Relaxed structures: amorphous Ti37Zr33Ta17Si13

A learned potential made each cell by melting and quenching, and DFT then relaxed it at 0 K.

A cell of the glass, with its volume free (Si13Ta16Ti36Zr32), relaxed in r2SCAN:
97
Lattice="12.2528 0 0 0 12.2528 0 0 0 12.2528" pbc="T T T"
Ti 1.146 0.393 0.178
Ti 2.548 4.36 0.283
Ti 9.81 5.662 0.257
Zr 4.007 1.526 0.366
Zr 3.613 10.493 0.367
Ti 10.792 10.535 0.831
Si 7.185 6.793 0.884
Si 0.99 9.866 0.976
Ti 5.439 4.521 1.144
Ti 11.908 7.499 1.076
Ti 9.409 2.869 1.241
Zr 6.629 9.537 1.335
Ta 8.24 12.151 1.314
Ti 9.323 8.424 1.359
Si 5.632 12.063 1.809
Zr 12.032 4.65 1.895
Ti 10.927 0.775 2.025
Zr 1.203 2.233 2.488
Ti 2.745 5.383 2.491
Ti 7.859 4.939 2.562
Zr 5.036 7.21 2.603
Si 3.832 3.031 2.662
Zr 2.417 8.692 2.794
Zr 6.52 2.381 2.932
Ti 0.724 11.541 2.869
Ti 10.429 6.497 3.179
Ti 11.661 9.176 3.195
Zr 3.517 0.33 3.319
Ti 9.57 10.788 3.428
Si 0.662 6.764 3.465
Ti 7.936 7.459 3.474
Si 8.826 1.047 3.583
Ti 5.154 4.836 3.993
Ti 9.68 3.759 4.061
Ti 4.654 9.897 4.097
Si 7.262 9.795 4.317
Ti 6.428 12.182 4.408
Si 1.384 0.577 4.941
Zr 3.003 6.53 4.933
Zr 11.105 1.543 5.008
Si 1.985 10.319 4.961
Zr 0.001 4.643 5.1
Zr 2.637 3.084 5.227
Ti 9.381 8.958 5.518
Ta 7.309 4.657 5.602
Zr 6.148 7.521 5.647
Ti 11.654 11.047 5.639
Ta 5.346 2.462 5.729
Ta 9.554 6.263 5.659
Ta 8.048 1.999 5.852
Zr 0.166 8.024 5.857
Ta 8.706 11.537 6.144
Zr 3.64 12.163 6.418
Ti 5.854 10.201 6.54
Zr 3.232 8.6 6.881
Ti 9.765 3.921 7.054
Ti 4.851 5.219 7.098
Ta 1.909 5.226 7.242
Ta 6.367 0.516 7.438
Zr 0.853 1.435 7.4
Si 11.534 5.945 7.377
Ta 9.978 1.372 7.824
Zr 7.729 6.443 7.946
Ta 10.22 8.192 7.985
Ti 1.381 10.667 7.958
Zr 3.723 2.597 8.185
Zr 10.645 11.015 8.501
Zr 7.09 3.323 8.576
Ta 5.343 7.979 8.634
Zr 7.691 9.796 8.6
Zr 12.149 3.823 8.919
Zr 0.67 7.626 9.005
Ti 4.92 11.053 9.007
Ti 9.977 5.702 9.539
Ti 8.034 0.553 9.629
Si 5.743 5.636 9.56
Zr 2.937 5.75 9.682
Ta 3.119 9.204 9.822
Ta 0.082 0.907 9.903
Si 5.47 1.319 9.913
Ti 2.805 0.106 10.03
Ta 9.544 3.141 10.389
Ti 1.986 2.77 10.587
Ti 7.725 7.587 10.705
Zr 0.54 10.364 10.661
Ta 4.715 3.7 10.83
Si 5.821 9.369 10.831
Zr 10.52 8.198 10.878
Ta 0.064 5.495 11.201
Ti 7.512 4.951 11.261
Ti 8.536 10.278 11.327
Zr 10.145 0.536 11.493
Ti 6.235 11.735 11.559
Zr 4.794 6.997 11.802
Zr 7.071 2.296 11.973
Ti 11.845 2.868 11.997
Zr 1.947 7.534 11.999

A cell of the glass, with its volume free (Si13Ta18Ti38Zr34), relaxed in r2SCAN:
103
Lattice="12.5014 0 0 0 12.5014 0 0 0 12.5014" pbc="T T T"
Zr 2.087 2.134 0.276
Si 0.106 9.229 0.409
Ti 4.892 3.633 0.451
Si 10.173 0.07 0.64
Ti 7.432 5.013 0.625
Ti 9.241 2.494 0.915
Zr 4.717 6.514 0.879
Ti 8.947 7.519 0.89
Ti 2.628 9.597 1.009
Zr 0.489 11.944 0.986
Si 6.5 8.596 1.121
Ta 2.402 4.847 1.317
Ti 5.485 11.151 1.475
Zr 12.106 6.652 1.655
Zr 10.462 10.117 1.719
Ti 4.53 1.268 1.836
Si 6.827 2.615 1.836
Zr 12.051 3.329 1.93
Zr 7.845 0.118 2.229
Ti 9.398 5.389 2.631
Ta 2.96 11.733 2.646
Si 1.306 1.315 2.852
Ti 5.726 4.564 3.041
Ti 2.395 6.975 3.016
Zr 4.539 8.905 3.131
Zr 0.709 9.282 3.139
Ti 7.701 9.884 3.121
Zr 10.825 0.935 3.219
Ti 10.182 8.109 3.432
Si 0.952 4.916 3.497
Zr 3.122 3.289 3.581
Zr 7.209 7.247 3.561
Ta 8.689 2.688 3.688
Ta 5.914 1.747 4.25
Ta 0.462 11.763 4.275
Ti 10.163 10.926 4.384
Ti 5.423 11.444 4.433
Si 12.491 6.967 4.604
Zr 11.125 4.48 4.797
Ti 3.044 0.606 4.969
Zr 4.631 6.366 4.98
Ti 2.709 10.376 5.013
Ta 8.097 0.121 5.126
Ti 0.44 2.113 5.104
Zr 7.7 4.814 5.173
Ta 9.76 6.954 5.613
Ti 4.974 3.756 5.892
Zr 1.867 5.237 6.038
Ti 5.488 8.85 5.983
Zr 11.903 9.248 6.094
Ta 10.208 2.068 6.163
Si 2.607 2.731 6.232
Zr 8.53 9.588 6.209
Zr 2.348 8.118 6.354
Ti 11.609 12.226 6.479
Ti 7.691 2.311 6.674
Si 6.515 11.271 6.872
Zr 5.136 1.135 7.149
Ti 12.017 6.347 7.178
Ti 4.066 10.93 7.191
Ta 9.656 4.805 7.409
Zr 7.292 6.883 7.379
Ti 12.402 3.396 7.479
Ta 1.357 10.803 7.743
Ti 1.917 0.92 7.791
Zr 8.902 12.188 7.951
Zr 4.572 6.487 8.098
Zr 6.588 4.024 8.291
Ta 3.381 3.837 8.397
Zr 9.867 7.823 8.361
Ti 6.367 9.245 8.497
Ti 11.757 0.796 8.845
Ta 11.293 10.395 8.779
Ti 9.703 2.526 8.937
Ti 0.657 8.328 8.889
Ti 1.886 6.05 9.099
Si 7.092 1.479 9.283
Ta 3.483 9.069 9.323
Si 3.21 11.742 9.482
Ti 1.221 2.86 9.843
Zr 11.517 5.118 9.803
Zr 5.983 11.468 9.847
Ti 8.822 9.89 10.013
Zr 4.196 1.873 10.222
Ti 8.744 5.741 10.174
Ti 1.092 0.267 10.639
Ti 5.777 4.861 10.685
Si 4.177 6.968 10.729
Ta 8.984 0.441 10.833
Ta 1.404 10.125 10.825
Zr 6.898 7.696 10.997
Ta 8.166 3.288 11.061
Ta 3.066 4.584 11.127
Zr 10.991 7.982 11.115
Ti 11.192 11.075 11.353
Zr 11.441 2.083 11.648
Zr 1.751 7.24 11.92
Ti 4.62 9.32 11.861
Zr 6.386 1.068 12.107
Si 0.486 4.482 12.082
Ti 3.455 11.929 12.137
Zr 7.919 10.574 12.419
Ta 10.203 5.017 12.459

A cell of the glass, with its volume free (Si13Ta16Ti36Zr32), relaxed in r2SCAN:
97
Lattice="12.2436 0 0 0 12.2436 0 0 0 12.2436" pbc="T T T"
Ti 2.715 11.178 0.082
Ti 1.8 1.696 0.38
Ta 8.879 1.558 0.55
Zr 4.956 0.962 0.75
Zr 11.933 11.974 0.954
Zr 6.819 8.48 1.077
Ta 11.702 2.822 1.412
Zr 6.063 4.828 1.558
Ti 2.088 4.381 1.699
Ti 1.819 7.229 1.704
Zr 9.504 10.57 1.658
Ti 7.046 11.664 1.828
Si 4.414 7.214 1.862
Ta 8.869 4.077 1.969
Ti 11.437 8.466 2.023
Si 1.545 9.855 2.258
Zr 4.397 9.964 2.268
Zr 8.903 7.019 2.501
Ti 2.035 0.505 2.787
Ti 6.866 2.152 2.788
Ti 3.97 2.698 2.847
Zr 11.593 5.423 2.838
Ti 9.122 0.631 3.273
Si 11.744 1.029 3.336
Ti 4.832 0.359 3.717
Ti 6.244 7.199 3.663
Ti 7.93 9.686 3.729
Zr 4.241 5.234 3.837
Ta 11.812 10.726 3.751
Ti 1.051 3.105 3.877
Ti 10.219 2.927 4.113
Si 1.663 5.723 4.166
Ta 3.348 8.031 4.229
Ti 0.626 8.115 4.229
Ti 7.212 4.622 4.445
Ti 10.322 8.579 4.627
Ta 9.639 5.499 4.851
Ta 5.396 9.616 4.943
Zr 2.517 10.838 4.879
Ti 7.069 11.82 5.161
Ti 2.819 1.504 5.369
Zr 5.356 2.712 5.612
Ta 8.025 7.764 5.738
Zr 9.778 11.457 5.745
Ta 0.25 0.646 5.785
Zr 0.033 4.668 6.131
Zr 7.997 1.928 6.204
Ti 3.036 4.338 6.382
Zr 5.272 6.657 6.635
Zr 2.019 7.085 6.624
Zr 0.249 9.894 6.69
Ta 4.838 12.008 6.658
Ti 10.532 2.437 6.866
Zr 10.709 7.22 7
Ti 8.626 4.716 7.101
Ti 3.695 9.453 7.136
Ti 6.597 9.797 7.307
Si 3.732 2.047 7.682
Ti 2.273 11.928 7.672
Ti 9.281 9.517 8.024
Ti 6.302 4.096 8.215
Ta 11.018 0.018 8.261
Zr 1.034 2.266 8.299
Ti 7.747 7.222 8.261
Si 1.563 4.886 8.424
Ta 8.111 11.859 8.392
Ti 6.049 1.389 8.756
Zr 11.048 4.452 9.02
Si 5.176 8.443 8.998
Ta 3.335 6.59 9.239
Zr 0.268 7.179 9.184
Si 11.575 9.731 9.266
Ti 3.908 3.955 9.418
Ti 2.197 9.333 9.429
Zr 8.861 2.128 9.495
Ta 4.82 10.984 9.534
Si 8.342 4.876 9.727
Ti 9.8 7.305 9.933
Zr 3.491 1.203 10.278
Zr 6.038 6.244 10.284
Zr 0.861 11.789 10.275
Zr 7.396 9.33 10.419
Zr 9.874 11.264 10.854
Ti 7.078 0.138 11.043
Ta 11.521 1.786 10.972
Zr 1.293 4.239 11.109
Zr 6.57 3.29 11.245
Si 1.784 7.056 11.329
Zr 4.036 8.526 11.595
Ta 9.968 3.946 11.651
Zr 0.261 9.243 11.839
Ti 3.869 5.738 12.034
Ti 8.222 6.087 12.105
Si 5.475 10.676 12.099
Si 3.819 3.282 12.154
Zr 11.441 6.331 12.239
Si 9.568 8.418 12.24

A cell of the glass, with its volume free (Si13Ta18Ti38Zr34), relaxed in r2SCAN:
103
Lattice="12.4989 0 0 0 12.4989 0 0 0 12.4989" pbc="T T T"
Zr 7.715 7.157 0.027
Zr 3.765 8.542 0.152
Ti 3.894 1.7 0.304
Zr 6.592 0.809 0.505
Ti 5.228 5.833 0.565
Ti 6.326 10.136 0.63
Zr 11.985 0.201 0.935
Ti 1.041 7.408 1.052
Zr 10.676 7.597 1.055
Ta 9.63 1.885 1.158
Zr 0.343 3.312 1.169
Si 5.764 3.331 1.288
Ta 10.169 4.632 1.281
Ti 3.248 4.032 1.504
Ta 3.926 11.63 1.544
Ti 8.507 11.761 1.944
Zr 1.51 10.111 2.238
Ti 10.909 10.281 2.221
Ti 1.952 1.042 2.299
Ti 5.844 7.741 2.332
Ti 8.378 8.979 2.304
Ti 7.768 5.846 2.495
Ta 3.175 6.613 2.489
Zr 7.877 2.969 2.98
Zr 4.927 1.497 3.167
Ta 6.261 10.809 3.237
Zr 12.457 5.55 3.341
Ti 4.07 9.334 3.288
Si 12.291 8.296 3.399
Ta 5.194 4.647 3.463
Si 0.161 12.055 3.495
Zr 11.605 2.675 3.724
Ta 10.26 0.325 3.777
Si 9.712 4.744 3.912
Zr 2.348 3.153 4.026
Ta 7.617 0.542 4.421
Zr 9.913 7.474 4.377
Zr 2.825 11.807 4.447
Ti 2.087 8.418 4.71
Zr 8.846 10.478 4.822
Si 2.216 5.846 4.858
Zr 4.747 6.964 5.019
Ta 7.413 5.283 5.203
Zr 7.057 8.418 5.261
Zr 12.221 10.246 5.504
Zr 0.552 0.965 5.817
Zr 5.668 11.601 5.833
Zr 6.079 2.394 5.857
Zr 9.033 2.744 5.928
Ta 3.979 4.273 6.035
Ta 0.026 7.051 5.965
Ti 10.508 5.281 6.235
Ti 4.125 9.297 6.406
Ti 9.98 12.169 6.493
Zr 0.9 4.152 6.587
Ti 3.311 1.682 6.869
Si 1.537 8.765 7.231
Ta 3.029 6.653 7.255
Zr 2.245 11.393 7.312
Ti 7.732 0.241 7.397
Ti 8.305 6.53 7.538
Zr 10.558 8.37 7.573
Zr 11.185 2.316 7.763
Ti 7.766 9.795 7.828
Zr 5.975 4.633 7.918
Si 11.998 11.951 7.949
Ti 5.721 7.634 7.985
Zr 5.127 11.196 8.513
Ta 1.306 1.523 8.781
Ti 0.89 6.573 8.794
Zr 3.115 4.017 8.932
Ti 10.798 5.629 8.873
Zr 8.599 3.619 8.969
Ti 9.702 0.687 9.239
Ti 6.334 1.63 9.166
Si 0.356 3.952 9.293
Ti 3.225 9.034 9.325
Ta 0.382 9.711 9.355
Ti 10.157 10.552 9.437
Ti 3.733 1.221 9.919
Ta 8.728 8.105 9.888
Si 2.366 11.477 9.912
Ti 7.115 5.955 10.037
Ti 4.251 6.638 10.179
Zr 7.429 11.532 10.389
Ta 5.973 8.863 10.534
Ti 12.314 12.384 10.46
Ti 11.403 7.843 10.681
Si 1.625 7.727 10.974
Si 8.278 1.816 11.099
Zr 11.001 2.726 11.056
Zr 5.351 3.679 11.104
Si 9.709 5.612 11.2
Ti 1.736 2.823 11.293
Ta 4.55 11.347 11.347
Zr 0.013 5.413 11.624
Ti 2.85 5.431 11.777
Ti 9.804 12.298 11.804
Ti 1.464 10.136 11.904
Si 11.453 10.25 11.876
Ti 2.056 0.221 12.084
Ti 9.01 9.732 12.284
Ta 7.938 4.017 12.424

A cell of the glass, with its volume free (Si13Ta16Ti36Zr32), relaxed in r2SCAN:
97
Lattice="12.2515 0 0 0 12.2515 0 0 0 12.2515" pbc="T T T"
Ti 5.093 0.842 0.074
Ti 11.059 1.007 0.162
Ti 4.551 6.774 0.279
Zr 1.326 2.863 0.35
Ti 3.546 10.501 0.376
Ta 0.733 11.258 0.357
Ta 2.156 5.765 0.53
Si 8.83 5.981 0.65
Zr 7.969 1.28 0.815
Ti 9.665 10.721 0.904
Ti 6.896 10.843 1.069
Zr 6.858 4.248 1.36
Zr 10.157 3.607 1.514
Ta 10.413 7.916 1.606
Zr 7.088 7.887 1.683
Zr 1.12 8.175 1.919
Zr 2.712 0.908 2.235
Si 10.076 0.769 2.431
Ti 3.174 3.891 2.459
Zr 0.231 4.994 2.522
Zr 4.047 8.546 2.525
Ti 4.953 11.467 2.558
Si 2.233 10.58 2.668
Zr 5.789 1.959 2.933
Ti 5.03 5.851 2.874
Zr 11.728 10.86 2.913
Ti 12.246 1.852 2.984
Ta 8.008 11.932 3.414
Zr 8.735 5.933 3.499
Ti 8.636 2.585 3.607
Zr 9.208 9.179 3.797
Ta 2.127 6.115 4.072
Ta 6.235 9.381 4.22
Zr 11.55 7.218 4.329
Si 6.641 4.108 4.385
Ti 1.646 2.931 4.706
Si 5.921 12.004 4.838
Ti 4.063 1.551 4.899
Zr 11.013 3.951 4.909
Ti 1.235 9.52 4.854
Ta 3.752 10.666 4.93
Zr 10.628 0.5 5.135
Ti 4.028 4.52 5.07
Ta 6.154 6.624 5.152
Ta 1.622 0.136 5.444
Ti 3.658 7.896 5.392
Ta 7.99 10.81 6.007
Zr 7.434 1.556 6.111
Ti 10.851 9.889 6.108
Zr 8.496 4.981 6.291
Ti 8.126 7.965 6.433
Si 1.157 7.6 6.565
Zr 0.875 4.936 6.726
Si 9.86 2.504 6.976
Ti 10.761 7.053 7.038
Ti 5.496 9.119 6.953
Ti 0.161 2.026 7.094
Ta 2.897 2.651 7.105
Ta 5.534 3.538 7.072
Ta 4.771 0.176 7.185
Zr 2.622 9.807 7.5
Zr 3.475 5.894 7.642
Ti 9.534 12.097 7.679
Ti 6.206 6.268 7.821
Ti 12.217 11.617 7.788
Si 2.321 0.236 8.077
Ta 7.89 3.694 8.491
Ti 12.222 9.11 8.512
Ta 6.889 10.927 8.461
Zr 9.517 9.367 8.584
Zr 10.905 4.447 8.685
Ti 8.657 6.305 9.019
Ti 1.212 6.917 9.215
Si 7.01 8.318 9.226
Zr 6.389 1.596 9.508
Ti 4.422 8.188 9.484
Si 10.92 7.193 9.622
Zr 9.752 1.567 9.688
Ti 5.339 4.437 9.714
Ta 3.603 2.049 9.752
Zr 1.594 4.121 9.788
Zr 4.446 11.279 9.915
Zr 0.579 1.247 10.003
Ti 1.536 10.656 10.101
Si 3.371 6.017 10.436
Ti 11.048 11.178 10.487
Zr 7.932 11.478 10.85
Si 11.308 3.278 11.131
Zr 8.513 3.878 11.134
Ti 6.721 6.465 11.1
Ti 2.446 8.341 11.381
Zr 8.931 8.313 11.393
Ti 5.873 9.088 11.531
Ti 11.907 8.782 11.585
Si 2.662 0.454 11.65
Zr 11.486 5.863 11.869
Ti 4.146 3.813 12.071

A cell of the glass, with its volume free (Si13Ta18Ti38Zr34), relaxed in r2SCAN:
103
Lattice="12.4784 0 0 0 12.4784 0 0 0 12.4784" pbc="T T T"
Zr 9.523 7.063 0.005
Ti 12.171 0.277 0.081
Zr 1.716 2.314 0.33
Ti 0.05 7.214 0.342
Ti 4.288 9.244 0.351
Si 2.109 5.397 0.487
Zr 2.924 11.807 0.605
Ta 4.995 1.314 0.832
Ti 4.718 6.263 0.962
Ti 8.47 9.934 1.087
Zr 8.025 0.825 1.524
Si 10.891 8.892 1.533
Ti 10.491 11.675 1.509
Zr 9.308 4.048 1.565
Si 7.355 5.913 1.625
Ta 2.263 7.999 1.596
Ti 0.533 10.295 1.7
Ta 6.294 3.532 1.951
Ti 3.524 3.816 2.109
Ti 11.119 2.053 2.208
Zr 5.739 11.072 2.247
Zr 0.191 4.703 2.435
Ta 0.871 0.669 2.821
Zr 9.997 6.615 2.84
Ti 7.316 8.267 2.816
Ta 3.537 1.147 3.134
Ti 4.582 8.347 3.076
Ti 0.133 7.826 3.384
Si 6.137 1.16 3.471
Ta 2.593 5.833 3.494
Ti 5.461 6.018 3.635
Zr 2.962 10.666 3.594
Zr 10.085 9.315 4.03
Ta 7.844 4.96 4.141
Zr 7.709 11.383 4.105
Zr 10.559 12.295 4.11
Zr 8.614 2.205 4.241
Si 10.408 4.255 4.182
Ti 1.774 3.169 4.311
Zr 4.856 3.471 4.603
Zr 0.402 10.512 4.703
Zr 11.81 2.124 5.302
Zr 0.03 5.581 5.349
Zr 2.409 7.975 5.286
Ta 1.957 0.535 5.405
Ti 7.261 7.387 5.364
Ti 4.776 12.448 5.507
Ta 9.809 6.74 5.625
Zr 5.415 9.579 5.664
Si 2.597 4.97 6.087
Ti 6.794 1.943 6.405
Ti 4.654 6.559 6.401
Ta 9.236 0.665 6.626
Ti 11.838 8.364 6.719
Zr 8.791 9.655 6.655
Ti 2.554 10.444 6.664
Si 6.995 11.765 6.662
Zr 6.645 4.802 6.803
Zr 3.649 2.437 7.013
Zr 9.752 4.033 6.956
Zr 11.464 11.52 6.959
Ta 0.704 3.678 7.655
Si 11.242 1.798 7.943
Si 11.636 5.925 7.961
Ti 6.722 7.981 7.96
Ti 1.148 0.713 8.085
Zr 1.639 7.042 8.128
Ti 4.082 8.483 8.195
Ta 3.748 12.274 8.173
Ti 9.326 7.029 8.271
Ti 5.829 10.513 8.512
Ti 3.345 4.902 8.663
Ti 6.281 0.655 8.816
Si 10.625 9.615 8.758
Ti 8.569 11.59 8.844
Ti 0.784 9.955 8.865
Si 7.866 4.685 9.121
Ti 5.583 3.227 9.205
Zr 8.784 2.1 9.291
Ti 2.343 2.679 9.642
Ta 11.149 12.293 9.716
Zr 5.499 6.173 9.817
Ti 11.885 7.608 10.022
Ti 12.21 2.39 10.249
Zr 10.342 4.859 10.229
Ti 3.322 10.4 10.165
Ti 1.012 5.043 10.261
Zr 8.231 9.256 10.302
Si 8.04 6.631 10.433
Si 5.379 8.873 10.414
Ti 4.072 1.047 10.632
Ta 1.352 12.385 10.642
Zr 2.86 7.318 11.039
Ta 6.708 1.881 11.413
Zr 5.969 11.381 11.535
Zr 4.204 3.971 11.637
Zr 11 9.956 11.561
Ti 8.852 12.075 11.554
Ta 1.253 9.595 11.662
Ti 7.248 4.632 11.812
Zr 9.848 2.189 11.975
Ta 11.957 4.293 12.414
Ta 6.706 7.898 12.467
